Relaxed point defects in Ga2SSe (P63mc)

Each is one defect in a periodic cell, named by the atoms that it adds and removes. Nearby atoms may have rearranged, and its site needn't be the most stable one. Unless it was free, the lattice is the bulk crystal's, which may come from another functional.

Ga in place of one S atom (Ga29S13Se14, charge +3), relaxed in r2SCAN+rVV10:
56
Lattice="7.3356 6.3528 0 -1.8339 9.5292 0 0 0 15.8395" pbc="T T T"
S -0.023 4.314 1.732
S 5.453 7.436 1.732
S 0.006 10.614 1.733
S 3.647 4.278 1.801
S 1.805 7.455 1.804
S 3.641 10.637 1.793
S 5.479 13.805 1.801
Ga -0.026 2.164 2.637
Ga 1.798 5.33 2.807
Ga 5.476 5.346 2.807
Ga -0.033 8.526 2.811
Ga 3.646 8.513 2.795
Ga 1.794 11.688 2.81
Ga 5.477 11.682 2.808
Ga -0.018 2.164 5.043
Ga 3.588 8.559 5.244
Ga 5.517 5.289 5.256
Ga 1.865 5.36 5.254
Ga -0.036 8.462 5.259
Ga 1.821 11.744 5.263
Ga 5.409 11.679 5.259
Se -0.019 4.213 6.409
Se 5.537 7.5 6.395
Se -0.08 10.665 6.424
Se 3.669 4.305 6.488
Se 1.816 7.456 6.481
Se 3.612 10.629 6.491
Se 5.495 13.779 6.489
Ga -0.07 2.175 8.246
S 1.804 5.231 9.547
S 5.493 5.281 9.568
S 3.685 8.415 9.562
S -0.013 8.472 9.551
S 1.839 11.618 9.559
S 5.527 11.63 9.564
Ga 3.648 4.189 10.632
Ga 1.814 7.364 10.599
Ga 3.711 10.549 10.618
Ga 5.498 13.785 10.636
Ga -0.01 4.416 10.726
Ga 5.335 7.286 10.722
Ga 0.255 10.438 10.759
Ga 1.837 7.365 13.045
Ga 3.678 4.205 13.067
Ga 3.678 10.554 13.054
Ga 5.514 13.73 13.07
Ga 0.01 4.169 13.171
Ga 5.546 7.392 13.168
Ga -0.003 10.564 13.201
Se 3.655 8.438 14.238
Se 1.846 5.267 14.262
Se 5.51 5.252 14.263
Se 0.012 8.411 14.271
Se 1.862 11.627 14.272
Se 5.49 11.615 14.26
Se 0.004 2.086 14.358

Ga in place of one S atom (Ga29S13Se14, charge -1), relaxed in r2SCAN+rVV10:
56
Lattice="7.3356 6.3528 0 -1.8339 9.5292 0 0 0 15.8395" pbc="T T T"
S 0.024 4.246 1.743
S 5.533 7.42 1.744
S 0.024 10.602 1.744
S 3.694 4.247 1.758
S 1.859 7.422 1.758
S 3.693 10.597 1.755
S 5.529 13.773 1.755
Ga 0.02 2.131 2.778
Ga 1.848 5.3 2.788
Ga 5.524 5.307 2.788
Ga 0.019 8.488 2.785
Ga 3.696 8.477 2.785
Ga 1.852 11.656 2.786
Ga 5.523 11.654 2.787
Ga 0.021 2.129 5.216
Ga 1.852 5.302 5.224
Ga 5.522 5.311 5.226
Ga 0.018 8.485 5.221
Ga 3.691 8.485 5.223
Ga 1.854 11.654 5.223
Ga 5.523 11.657 5.225
Se 0.027 4.239 6.432
Se 3.695 4.243 6.413
Se 1.861 7.424 6.409
Se 5.536 7.431 6.434
Se 0.022 10.603 6.43
Se 3.698 10.599 6.418
Se 5.528 13.777 6.415
S 5.369 5.228 9.587
S 1.91 5.384 9.584
S -0.028 8.338 9.596
S 3.503 8.528 9.57
S 1.894 11.612 9.567
S 5.427 11.771 9.591
Ga -0.05 2.132 9.819
Ga -0.002 4.39 10.477
Ga 5.321 7.372 10.494
Ga 0.058 10.503 10.478
Ga 3.609 4.166 10.644
Ga 3.686 10.599 10.636
Ga 5.413 13.827 10.649
Ga 1.806 7.415 10.695
Ga -0.026 4.331 12.942
Ga 0.028 10.538 12.944
Ga 5.365 7.377 12.953
Ga 3.614 4.21 13.084
Ga 1.803 7.41 13.125
Ga 3.643 10.583 13.077
Ga 5.447 13.793 13.083
Se -0.053 2.121 14.042
Se 1.788 5.278 14.298
Se 5.43 5.306 14.278
Se -0.055 8.479 14.29
Se 3.629 8.485 14.311
Se 1.789 11.622 14.276
Se 5.468 11.66 14.261

Ga in place of one S atom (Ga29S13Se14, charge -3), loosely relaxed in r2SCAN+rVV10:
56
Lattice="7.3356 6.3528 0 -1.8339 9.5292 0 0 0 15.8395" pbc="T T T"
S 3.669 4.227 1.69
S 1.891 7.398 1.744
S 0.011 10.599 1.749
S 3.673 10.567 1.716
S 5.544 13.767 1.693
S -0.003 4.205 1.751
S 5.533 7.41 1.752
Ga 0.006 2.096 2.82
Ga 5.516 5.25 2.756
Ga 1.839 5.269 2.762
Ga 0.033 8.459 2.76
Ga 3.693 8.467 2.802
Ga 1.857 11.653 2.763
Ga 5.489 11.655 2.753
Ga 1.831 5.303 5.201
Ga 5.495 5.356 5.188
Ga 3.731 8.439 5.241
Ga 0.052 8.52 5.195
Ga 1.869 11.633 5.194
Ga 5.53 11.681 5.187
Ga 0.017 2.129 5.271
Se 3.696 4.245 6.377
Se 0.02 4.267 6.444
Se 1.86 7.417 6.409
Se 3.712 10.603 6.394
Se 5.53 13.801 6.362
Se 5.576 7.433 6.542
Se 0.035 10.614 6.462
Ga -0.054 2.107 9.051
S 5.417 5.255 9.665
S 1.895 5.381 9.665
S -0.034 8.361 9.663
S 3.516 8.534 9.662
S 1.847 11.64 9.657
S 5.426 11.734 9.667
Ga 0 4.096 10.433
Ga 5.56 7.528 10.477
Ga -0.177 10.643 10.465
Ga 3.636 4.215 10.684
Ga 1.797 7.428 10.739
Ga 3.649 10.618 10.682
Ga 5.438 13.797 10.692
Ga -0.026 4.272 12.918
Ga -0.014 10.571 12.946
Ga 5.415 7.405 12.957
Ga 3.63 4.24 13.121
Ga 3.622 10.603 13.12
Ga 5.453 13.783 13.13
Ga 1.795 7.433 13.164
Se -0.051 2.128 14.16
Se 1.774 5.282 14.313
Se 5.444 5.319 14.328
Se -0.065 8.502 14.337
Se 3.635 8.494 14.341
Se 1.765 11.648 14.312
Se 5.479 11.64 14.292

Ga in place of one S atom (Ga29S13Se14, charge +2, atomic moments summing to 0.6 μB), relaxed in r2SCAN+rVV10:
56
Lattice="7.3356 6.3528 0 -1.8339 9.5292 0 0 0 15.8395" pbc="T T T"
S -0.011 4.305 1.705
S 3.657 4.272 1.732
S 1.822 7.447 1.732
S 5.465 7.432 1.707
S 0.019 10.607 1.706
S 3.655 10.625 1.73
S 5.494 13.802 1.733
Ga -0.013 2.155 2.624
Ga 1.822 5.332 2.757
Ga 5.487 5.325 2.757
Ga -0.015 8.502 2.759
Ga 3.645 8.509 2.753
Ga 1.82 11.688 2.758
Ga 5.48 11.686 2.756
Ga -0.009 2.159 5.028
Ga 5.513 5.278 5.201
Ga 1.878 5.356 5.2
Ga -0.024 8.448 5.202
Ga 3.599 8.556 5.198
Ga 1.847 11.735 5.205
Ga 5.431 11.687 5.202
Se -0.003 4.241 6.334
Se 5.52 7.475 6.326
Se -0.037 10.64 6.339
Se 3.677 4.291 6.444
Se 1.827 7.45 6.434
Se 3.636 10.633 6.444
Se 5.498 13.779 6.442
Ga -0.041 2.145 8.238
S 1.766 5.215 9.618
S 5.523 5.319 9.633
S 3.707 8.4 9.644
S -0.023 8.49 9.611
S 1.799 11.639 9.631
S 5.534 11.589 9.628
Ga 1.804 7.373 10.647
Ga 3.659 4.235 10.66
Ga 3.673 10.546 10.652
Ga 5.508 13.755 10.662
Ga -0.021 4.281 10.807
Ga 5.484 7.377 10.794
Ga 0.063 10.541 10.776
Ga 3.669 4.23 13.096
Ga 1.818 7.376 13.09
Ga 3.655 10.565 13.088
Ga 5.497 13.723 13.099
Ga 5.522 7.393 13.244
Ga -0.035 10.577 13.231
Ga -0.005 4.178 13.252
Se 5.501 5.24 14.323
Se 1.844 5.284 14.321
Se -0.015 8.42 14.306
Se 3.625 8.458 14.295
Se 1.836 11.644 14.297
Se 5.46 11.622 14.318
Se -0.011 2.089 14.444

Ga in place of one S atom (Ga29S13Se14, charge -2, atomic moments summing to 0.5 μB), relaxed in r2SCAN+rVV10:
56
Lattice="7.3356 6.3528 0 -1.8339 9.5292 0 0 0 15.8395" pbc="T T T"
S 3.699 4.236 1.741
S 3.697 10.581 1.749
S 5.545 13.768 1.742
S 0.027 4.226 1.758
S 1.885 7.416 1.762
S 5.545 7.418 1.757
S 0.026 10.606 1.756
Ga 0.023 2.116 2.815
Ga 1.859 5.288 2.785
Ga 5.533 5.286 2.786
Ga 0.037 8.479 2.784
Ga 3.707 8.471 2.807
Ga 1.866 11.649 2.788
Ga 5.522 11.651 2.785
Ga 1.852 5.301 5.223
Ga 5.525 5.316 5.222
Ga 0.044 8.495 5.221
Ga 3.712 8.472 5.245
Ga 1.873 11.652 5.222
Ga 5.532 11.672 5.222
Ga 0.03 2.131 5.261
Se 3.704 4.248 6.413
Se 0.031 4.259 6.449
Se 1.872 7.418 6.422
Se 0.046 10.602 6.449
Se 3.712 10.606 6.424
Se 5.543 13.787 6.412
Se 5.554 7.423 6.481
Ga -0.069 2.122 9.4
S 5.377 5.232 9.614
S 1.898 5.388 9.613
S -0.039 8.339 9.62
S 3.49 8.53 9.604
S 1.867 11.622 9.601
S 5.413 11.762 9.619
Ga -0.01 4.262 10.437
Ga 5.411 7.436 10.465
Ga -0.06 10.563 10.451
Ga 3.662 10.607 10.647
Ga 3.608 4.184 10.656
Ga 1.791 7.421 10.714
Ga 5.413 13.817 10.665
Ga -0.037 4.307 12.91
Ga 5.376 7.392 12.936
Ga -0.003 10.551 12.924
Ga 3.614 4.223 13.094
Ga 1.788 7.419 13.14
Ga 3.625 10.595 13.087
Ga 5.44 13.788 13.101
Se -0.064 2.126 14.075
Se 1.771 5.276 14.297
Se 5.426 5.315 14.292
Se -0.069 8.492 14.307
Se 3.622 8.492 14.315
Se 1.766 11.631 14.282
Se 5.465 11.65 14.269

Se in place of one Ga atom (Ga27S14Se15, charge +1), loosely relaxed in r2SCAN+rVV10:
56
Lattice="7.3356 6.3528 0 -1.8339 9.5292 0 0 0 15.8395" pbc="T T T"
S 3.708 4.215 1.679
S 1.834 7.422 1.699
S 5.442 7.382 1.749
S 0.116 10.532 1.749
S 5.546 13.759 1.676
S 0.026 4.305 1.757
S 3.688 10.592 1.786
Ga 0.063 2.084 2.221
Ga 5.545 5.219 2.72
Ga 1.941 5.33 2.727
Ga 0.001 8.392 2.847
Ga 3.586 8.5 2.834
Ga 5.464 11.702 2.825
Ga 1.889 11.699 2.865
Se 6.502 8.936 4.608
Ga 5.549 5.207 5.157
Ga 1.936 5.319 5.154
Ga 3.466 8.468 5.277
Ga -0.033 8.579 5.293
Ga 1.77 11.649 5.308
Ga 5.436 11.77 5.268
Se 0.031 4.118 6.221
Se 5.557 7.463 6.228
Se 3.72 4.303 6.449
Se 3.671 10.582 6.448
Se -0.043 10.658 6.404
Se 1.72 7.338 6.497
Se 5.5 13.82 6.516
S -0.03 2.127 9.629
S 1.798 5.286 9.629
S 5.483 5.316 9.633
S -0.019 8.478 9.634
S 3.654 8.467 9.623
S 5.49 11.65 9.624
S 1.816 11.659 9.624
Ga -0.023 4.231 10.682
Ga 3.653 4.242 10.661
Ga 1.82 7.412 10.658
Ga 5.49 7.425 10.684
Ga -0.017 10.602 10.652
Ga 3.653 10.593 10.651
Ga 5.49 13.771 10.663
Ga -0.013 4.242 13.119
Ga 3.651 4.24 13.101
Ga 1.827 7.411 13.099
Ga 5.485 7.417 13.12
Ga -0.008 10.593 13.091
Ga 3.66 10.589 13.091
Ga 5.486 13.765 13.101
Se -0.014 2.119 14.314
Se 1.816 5.3 14.307
Se 5.48 5.295 14.301
Se -0.017 8.476 14.284
Se 3.644 8.479 14.305
Se 1.818 11.648 14.289
Se 5.477 11.649 14.303

Se in place of one Ga atom (Ga27S14Se15, charge -1), loosely relaxed in r2SCAN+rVV10:
56
Lattice="7.3356 6.3528 0 -1.8339 9.5292 0 0 0 15.8395" pbc="T T T"
S 0.057 4.498 1.476
S 0.462 10.428 1.627
S 3.671 4.147 1.675
S 1.86 7.385 1.729
S 3.822 10.605 1.737
S 5.458 13.847 1.71
S 5.193 7.33 1.848
Ga 1.812 5.23 2.647
Ga 0.016 8.45 2.711
Ga 5.678 11.67 2.653
Se -0.016 1.419 2.814
Ga 5.417 5.215 2.774
Ga 3.517 8.551 2.824
Ga 1.992 11.627 2.761
Ga 1.867 5.237 5.092
Ga 0.004 8.403 5.138
Ga 5.52 11.631 5.093
Ga -0.04 1.982 5.188
Ga 5.465 5.218 5.195
Ga 3.605 8.477 5.232
Ga 1.884 11.634 5.185
Se 0.015 4.156 6.27
Se 0.034 10.532 6.337
Se 3.643 4.189 6.424
Se 1.814 7.329 6.39
Se 5.454 7.347 6.389
Se 3.718 10.592 6.412
Se 5.512 13.725 6.372
S -0.019 2.115 9.659
S 1.807 5.287 9.665
S 5.487 5.291 9.656
S -0.019 8.47 9.659
S 3.648 8.465 9.654
S 1.812 11.641 9.659
S 5.49 11.64 9.664
Ga -0.013 4.226 10.715
Ga 3.655 4.233 10.689
Ga 1.82 7.409 10.695
Ga 5.489 7.409 10.696
Ga -0.016 10.585 10.703
Ga 3.655 10.583 10.692
Ga 5.491 13.76 10.697
Ga 3.659 4.234 13.122
Ga 1.83 7.412 13.131
Ga 5.497 7.417 13.136
Ga -0.015 10.584 13.142
Ga 3.656 10.587 13.126
Ga 5.492 13.764 13.132
Ga -0.008 4.226 13.156
Se 1.83 5.296 14.321
Se 5.482 5.295 14.322
Se -0.015 8.464 14.327
Se 3.653 8.472 14.329
Se 1.818 11.647 14.318
Se 5.477 11.648 14.324
Se -0.017 2.108 14.356

Se in place of one Ga atom (Ga27S14Se15, charge -3), loosely relaxed in r2SCAN+rVV10:
56
Lattice="7.3356 6.3528 0 -1.8339 9.5292 0 0 0 15.8395" pbc="T T T"
S 5.166 7.21 1.222
S 0.379 10.395 1.217
S 0.01 4.503 1.293
S 3.648 4.15 1.77
S 1.825 7.395 1.805
S 3.79 10.594 1.776
S 5.48 13.857 1.773
Ga 1.706 5.19 2.597
Ga 5.472 5.495 2.632
Ga 3.816 8.375 2.596
Ga -0.005 8.679 2.626
Ga 1.72 11.516 2.618
Ga 5.701 11.617 2.612
Se 0.027 1.876 3.534
Ga 1.735 5.19 5.047
Ga 5.481 5.414 5.069
Ga 3.801 8.384 5.053
Ga 0.011 8.619 5.067
Ga 1.732 11.546 5.063
Ga 5.631 11.6 5.05
Ga 0.008 2.047 5.756
Se 3.655 4.181 6.203
Se 1.851 7.379 6.184
Se 3.724 10.574 6.181
Se 5.513 13.788 6.191
Se 0.004 4.337 6.586
Se 5.362 7.299 6.651
Se 0.175 10.494 6.664
S -0.022 2.142 9.717
S 1.818 5.321 9.668
S 5.489 5.318 9.675
S -0.016 8.487 9.683
S 3.646 8.496 9.673
S 1.814 11.675 9.671
S 5.481 11.661 9.664
Ga -0.01 4.277 10.733
Ga 3.659 4.264 10.703
Ga 1.826 7.433 10.713
Ga 5.473 7.432 10.737
Ga -0.003 10.606 10.731
Ga 3.649 10.615 10.706
Ga 5.488 13.774 10.704
Ga 3.661 4.26 13.126
Ga 1.825 7.431 13.144
Ga 3.647 10.62 13.131
Ga 5.489 13.765 13.124
Ga -0.006 4.265 13.178
Ga 5.482 7.441 13.179
Ga -0.013 10.599 13.171
Se 1.839 5.323 14.345
Se 5.494 5.294 14.321
Se -0.029 8.464 14.331
Se 3.629 8.515 14.341
Se 1.82 11.684 14.33
Se 5.467 11.668 14.343
Se -0.016 2.14 14.36

Se in place of one Ga atom (Ga27S14Se15, charge -2, atomic moments summing to 0.6 μB), relaxed in r2SCAN+rVV10:
56
Lattice="7.3356 6.3528 0 -1.8339 9.5292 0 0 0 15.8395" pbc="T T T"
S 0.018 4.486 1.375
S 5.237 7.289 1.397
S 0.337 10.451 1.365
S 3.658 4.168 1.72
S 1.844 7.405 1.774
S 3.786 10.606 1.752
S 5.476 13.865 1.761
Ga 1.74 5.212 2.611
Ga 1.817 11.563 2.648
Ga 5.681 11.651 2.62
Ga 5.443 5.425 2.668
Ga 3.743 8.425 2.655
Ga 0.012 8.612 2.656
Se 0.029 1.653 3.368
Ga 1.79 5.218 5.064
Ga 5.477 5.36 5.102
Ga 3.745 8.425 5.106
Ga 0.027 8.553 5.091
Ga 1.802 11.588 5.096
Ga 5.588 11.628 5.06
Ga 0.008 2.031 5.638
Se 5.522 13.782 6.241
Se 3.661 4.192 6.275
Se 1.857 7.373 6.251
Se 3.727 10.589 6.254
Se 0.005 4.297 6.485
Se 5.393 7.324 6.581
Se 0.152 10.513 6.573
S -0.024 2.146 9.686
S 1.81 5.314 9.661
S 5.483 5.314 9.664
S -0.025 8.485 9.668
S 3.639 8.499 9.665
S 1.807 11.673 9.663
S 5.477 11.667 9.653
Ga -0.019 4.272 10.717
Ga 3.653 4.262 10.696
Ga 1.817 7.431 10.7
Ga 5.475 7.433 10.709
Ga -0.014 10.604 10.71
Ga 3.647 10.618 10.697
Ga 5.482 13.777 10.7
Ga 3.65 4.261 13.124
Ga 1.819 7.434 13.133
Ga 5.477 7.439 13.15
Ga -0.017 10.606 13.149
Ga 3.647 10.614 13.125
Ga 5.481 13.778 13.128
Ga -0.009 4.262 13.16
Se -0.025 2.137 14.341
Se 1.828 5.326 14.335
Se 5.477 5.308 14.32
Se -0.029 8.479 14.324
Se 3.631 8.504 14.331
Se 1.817 11.677 14.32
Se 5.467 11.669 14.329

S in place of one Ga atom (Ga27S15Se14, charge +1), loosely relaxed in r2SCAN+rVV10:
56
Lattice="7.3356 6.3528 0 -1.8339 9.5292 0 0 0 15.8395" pbc="T T T"
S 3.723 4.201 1.675
S 1.839 7.425 1.703
S 5.566 13.747 1.675
S 0.031 4.284 1.775
S 5.465 7.383 1.772
S 0.082 10.555 1.825
S 3.694 10.582 1.781
Ga 0.034 2.1 2.384
Ga 5.561 5.208 2.708
Ga 1.951 5.323 2.711
Ga 3.604 8.488 2.828
Ga 5.478 11.689 2.818
Ga 0.007 8.387 2.862
Ga 1.907 11.693 2.879
S 6.519 8.93 4.681
Ga 5.598 5.182 5.14
Ga 1.972 5.3 5.132
Ga 3.501 8.458 5.268
Ga 0.004 8.553 5.305
Ga 1.811 11.648 5.32
Ga 5.451 11.733 5.258
Se 0.05 4.045 6.162
Se 5.637 7.488 6.165
Se -0.015 10.647 6.396
Se 3.757 4.317 6.451
Se 1.764 7.307 6.498
Se 3.696 10.558 6.464
Se 5.532 13.787 6.517
S -0.022 2.125 9.626
S 1.809 5.284 9.627
S 5.49 5.314 9.633
S -0.011 8.475 9.632
S 3.661 8.46 9.621
S 5.498 11.645 9.629
S 1.827 11.656 9.622
Ga -0.01 4.228 10.682
Ga 3.662 4.237 10.663
Ga 1.826 7.409 10.66
Ga 5.499 7.423 10.684
Ga -0.008 10.601 10.65
Ga 3.661 10.586 10.652
Ga 5.497 13.769 10.665
Ga -0.01 4.237 13.118
Ga 3.661 4.24 13.104
Ga 1.834 7.409 13.1
Ga 5.494 7.414 13.12
Ga -0.004 10.59 13.09
Ga 3.666 10.59 13.092
Ga 5.494 13.761 13.103
Se -0.007 2.116 14.313
Se 1.82 5.296 14.304
Se 5.49 5.292 14.304
Se -0.011 8.474 14.287
Se 3.652 8.48 14.303
Se 1.822 11.646 14.29
Se 5.483 11.647 14.308

S in place of one Ga atom (Ga27S15Se14, charge -1), loosely relaxed in r2SCAN+rVV10:
56
Lattice="7.3356 6.3528 0 -1.8339 9.5292 0 0 0 15.8395" pbc="T T T"
S 0.431 10.403 1.283
S 0.072 4.432 1.52
S 3.723 4.216 1.67
S 3.842 10.601 1.744
S 5.511 13.848 1.717
S 2.025 7.385 1.757
S 5.647 7.46 2.064
Ga 0.093 8.593 2.58
Ga 1.844 11.567 2.572
Ga 1.821 5.231 2.651
Ga 5.698 11.673 2.657
Ga 5.489 5.208 2.802
Ga 3.684 8.562 2.851
S -0.077 1.47 3.323
Ga -0.033 8.49 5.024
Ga 1.759 11.634 5.033
Ga 1.799 5.236 5.089
Ga 5.478 11.665 5.085
Ga 5.422 5.247 5.226
Ga 3.598 8.483 5.263
Ga -0.227 1.998 5.519
Se 1.737 7.368 6.323
Se 3.621 10.653 6.334
Se 5.514 13.779 6.319
Se -0.064 4.229 6.364
Se 3.583 4.152 6.362
Se -0.01 10.554 6.352
Se 5.289 7.292 6.587
S 1.805 5.306 9.642
S 5.481 5.299 9.648
S 3.639 8.487 9.647
S 5.48 11.654 9.646
S -0.021 2.129 9.654
S -0.024 8.483 9.651
S 1.808 11.654 9.652
Ga -0.017 4.249 10.695
Ga 3.647 4.248 10.676
Ga 1.816 7.423 10.684
Ga 5.48 7.423 10.681
Ga -0.017 10.596 10.7
Ga 3.65 10.601 10.688
Ga 5.485 13.77 10.684
Ga -0.009 4.245 13.136
Ga 3.664 4.256 13.103
Ga 1.831 7.419 13.118
Ga 5.499 7.436 13.115
Ga -0.011 10.598 13.139
Ga 3.664 10.604 13.12
Ga 5.491 13.771 13.115
Se -0.018 2.129 14.332
Se 1.83 5.306 14.308
Se 5.488 5.317 14.305
Se -0.017 8.466 14.304
Se 3.655 8.484 14.316
Se 1.828 11.676 14.295
Se 5.481 11.663 14.319

S in place of one Ga atom (Ga27S15Se14, charge -3), loosely relaxed in r2SCAN+rVV10:
56
Lattice="7.3356 6.3528 0 -1.8339 9.5292 0 0 0 15.8395" pbc="T T T"
S 5.144 7.214 1.202
S 0.338 10.438 1.257
S 0.014 4.425 1.385
S 3.689 4.176 1.762
S 1.816 7.402 1.788
S 3.782 10.602 1.775
S 5.495 13.874 1.768
Ga 1.746 5.197 2.588
Ga 3.815 8.377 2.592
Ga 0.005 8.684 2.625
Ga 1.737 11.552 2.602
Ga 5.689 11.639 2.614
Ga 5.54 5.571 2.676
S -0.122 1.623 3.574
Ga 1.766 5.195 5.04
Ga 5.608 11.608 5.044
Ga 5.47 5.399 5.098
Ga 3.8 8.372 5.054
Ga 0.012 8.597 5.06
Ga 1.748 11.557 5.055
Ga -0.014 1.98 5.657
Se 3.652 4.171 6.238
Se 1.852 7.369 6.192
Se 3.716 10.567 6.181
Se 5.517 13.776 6.205
Se 0.003 4.267 6.493
Se 0.159 10.5 6.618
Se 5.354 7.299 6.662
S -0.019 2.132 9.722
S 1.811 5.308 9.681
S 5.486 5.305 9.697
S -0.017 8.48 9.693
S 3.642 8.486 9.693
S 1.809 11.663 9.682
S 5.486 11.651 9.673
Ga 3.651 4.251 10.719
Ga 1.819 7.421 10.73
Ga 5.477 7.424 10.748
Ga -0.006 10.595 10.749
Ga 3.65 10.611 10.718
Ga 5.491 13.762 10.719
Ga -0.012 4.261 10.75
Ga 3.653 4.251 13.144
Ga 3.647 10.614 13.145
Ga 5.489 13.757 13.142
Ga -0.005 4.251 13.197
Ga 1.819 7.42 13.164
Ga 5.479 7.428 13.191
Ga -0.013 10.593 13.193
Se 5.489 5.283 14.335
Se -0.023 2.127 14.377
Se 1.833 5.313 14.37
Se -0.031 8.458 14.354
Se 3.628 8.508 14.35
Se 1.822 11.676 14.35
Se 5.469 11.658 14.361

S in place of one Ga atom (Ga27S15Se14, charge -2, atomic moments summing to 0.6 μB), loosely relaxed in r2SCAN+rVV10:
56
Lattice="7.3356 6.3528 0 -1.8339 9.5292 0 0 0 15.8395" pbc="T T T"
S 5.227 7.288 1.39
S 0.269 10.493 1.436
S 0.017 4.413 1.454
S 3.672 4.177 1.717
S 3.766 10.609 1.744
S 1.822 7.42 1.76
S 5.482 13.864 1.753
Ga 1.757 5.229 2.603
Ga 3.736 8.422 2.643
Ga 5.664 11.656 2.621
Ga 5.465 5.443 2.674
Ga -0.003 8.613 2.679
Ga 1.816 11.583 2.657
S -0.006 1.512 3.418
Ga 1.818 5.224 5.053
Ga 5.474 5.337 5.108
Ga 3.735 8.416 5.099
Ga 0.032 8.525 5.109
Ga 1.814 11.593 5.104
Ga 5.569 11.627 5.055
Ga 0.019 1.98 5.549
Se 3.663 4.188 6.299
Se 1.863 7.359 6.27
Se 3.724 10.575 6.262
Se 5.521 13.767 6.259
Se 0.014 4.245 6.404
Se 5.408 7.325 6.554
Se 0.148 10.511 6.554
S -0.028 2.134 9.694
S 1.803 5.307 9.67
S 5.48 5.305 9.679
S -0.025 8.479 9.679
S 3.639 8.488 9.674
S 1.807 11.663 9.674
S 5.481 11.655 9.663
Ga -0.019 4.257 10.732
Ga 3.646 4.253 10.707
Ga 1.817 7.422 10.712
Ga 5.473 7.424 10.724
Ga -0.017 10.598 10.722
Ga 3.649 10.609 10.707
Ga 5.483 13.766 10.71
Ga 3.649 4.25 13.138
Ga 1.814 7.423 13.147
Ga 3.645 10.609 13.138
Ga 5.481 13.769 13.14
Ga -0.013 4.251 13.176
Ga 5.481 7.43 13.165
Ga -0.022 10.6 13.162
Se 1.825 5.313 14.35
Se 5.477 5.297 14.333
Se -0.031 8.474 14.339
Se 3.63 8.496 14.338
Se 1.812 11.666 14.337
Se 5.465 11.662 14.346
Se -0.026 2.129 14.361

One interstitial Ga atom (Ga65S32Se32, charge +3), relaxed in r2SCAN+rVV10:
129
Lattice="14.6711 0 0 7.3356 12.7056 0 0 0 15.8395" pbc="T T T"
Ga 14.67 0.003 0.131
S 5.514 1.061 1.707
S 9.165 1.064 1.712
S 3.674 4.249 1.717
S 7.34 4.242 1.702
S 14.677 4.232 1.738
S 11.005 4.251 1.715
S 5.499 7.41 1.705
S 9.18 7.413 1.702
S 12.841 7.425 1.719
S 16.51 7.426 1.72
S 10.994 10.603 1.734
S 14.678 10.596 1.717
S 18.359 10.601 1.737
S 1.771 1.023 1.808
S 12.915 1.02 1.814
S 7.34 10.659 1.821
Ga 3.745 2.162 2.75
Ga 10.938 2.164 2.747
Ga 7.337 2.14 2.753
Ga 5.521 5.296 2.754
Ga 9.158 5.299 2.754
Ga 12.839 5.318 2.765
Ga 16.514 5.319 2.767
Ga 7.34 8.384 2.758
Ga 11.011 8.47 2.766
Ga 14.676 8.483 2.766
Ga 18.342 8.469 2.767
Ga 12.854 11.651 2.765
Ga 16.503 11.651 2.765
Ga 14.683 2.198 2.89
Ga 9.239 11.615 2.895
Ga 20.12 11.61 2.897
Ga 3.669 2.116 5.208
Ga 7.338 2.135 5.186
Ga 11.013 2.119 5.205
Ga 5.521 5.296 5.189
Ga 9.161 5.299 5.187
Ga 12.841 5.316 5.2
Ga 16.51 5.318 5.202
Ga 7.341 8.464 5.216
Ga 11.013 8.473 5.204
Ga 14.675 8.48 5.206
Ga 18.338 8.472 5.204
Ga 12.851 11.645 5.201
Ga 16.506 11.642 5.2
Ga 14.682 2.155 5.31
Ga 9.205 11.636 5.314
Ga 20.161 11.635 5.315
Se 1.858 1.074 6.437
Se 5.511 1.065 6.376
Se 9.17 1.065 6.367
Se 12.825 1.077 6.428
Se 3.677 4.241 6.366
Se 7.342 4.239 6.393
Se 11.001 4.242 6.364
Se 14.675 4.286 6.426
Se 5.501 7.408 6.386
Se 9.177 7.407 6.389
Se 12.839 7.42 6.4
Se 16.51 7.423 6.4
Se 7.345 10.563 6.433
Se 11.047 10.571 6.436
Se 14.678 10.597 6.4
Se 18.312 10.573 6.433
S 3.688 2.124 9.604
S 7.33 2.102 9.623
S 10.972 2.125 9.603
S 14.666 2.132 9.611
S 5.494 5.281 9.624
S 9.175 5.284 9.625
S 12.831 5.299 9.625
S 16.505 5.297 9.629
S 7.333 8.429 9.616
S 14.669 8.463 9.636
S 18.33 8.462 9.646
S 9.179 11.632 9.616
S 12.84 11.635 9.648
S 16.494 11.636 9.635
S 20.158 11.634 9.617
S 11.01 8.462 9.652
Ga 1.849 1.069 10.577
Ga 12.808 1.071 10.58
Ga 14.666 4.249 10.636
Ga 7.332 10.551 10.582
Ga 11.004 10.58 10.647
Ga 18.325 10.581 10.642
Ga 5.503 1.053 10.664
Ga 9.156 1.05 10.662
Ga 3.663 4.233 10.66
Ga 7.334 4.222 10.651
Ga 11.003 4.233 10.661
Ga 5.491 7.386 10.662
Ga 9.175 7.388 10.664
Ga 12.848 7.403 10.679
Ga 16.492 7.406 10.675
Ga 14.671 10.568 10.68
Ga 1.893 1.094 12.998
Ga 12.767 1.093 13.002
Ga 7.325 10.5 13.006
Ga 5.508 1.049 13.101
Ga 9.151 1.047 13.1
Ga 3.665 4.235 13.099
Ga 7.332 4.22 13.09
Ga 10.998 4.236 13.1
Ga 14.664 4.348 13.09
Ga 5.49 7.384 13.1
Ga 9.175 7.386 13.101
Ga 12.849 7.399 13.116
Ga 16.49 7.402 13.113
Ga 11.091 10.527 13.105
Ga 18.238 10.528 13.098
Ga 14.672 10.565 13.115
Se 14.669 2.084 14.192
Se 9.126 11.664 14.194
Se 20.202 11.662 14.2
Se 3.659 2.106 14.299
Se 7.331 2.113 14.304
Se 11.002 2.107 14.299
Se 5.503 5.274 14.301
Se 9.162 5.276 14.302
Se 12.824 5.288 14.332
Se 16.51 5.289 14.326
Se 7.333 8.459 14.295
Se 11.002 8.451 14.317
Se 14.67 8.461 14.325
Se 18.337 8.452 14.314
Se 12.844 11.642 14.32
Se 16.493 11.645 14.325
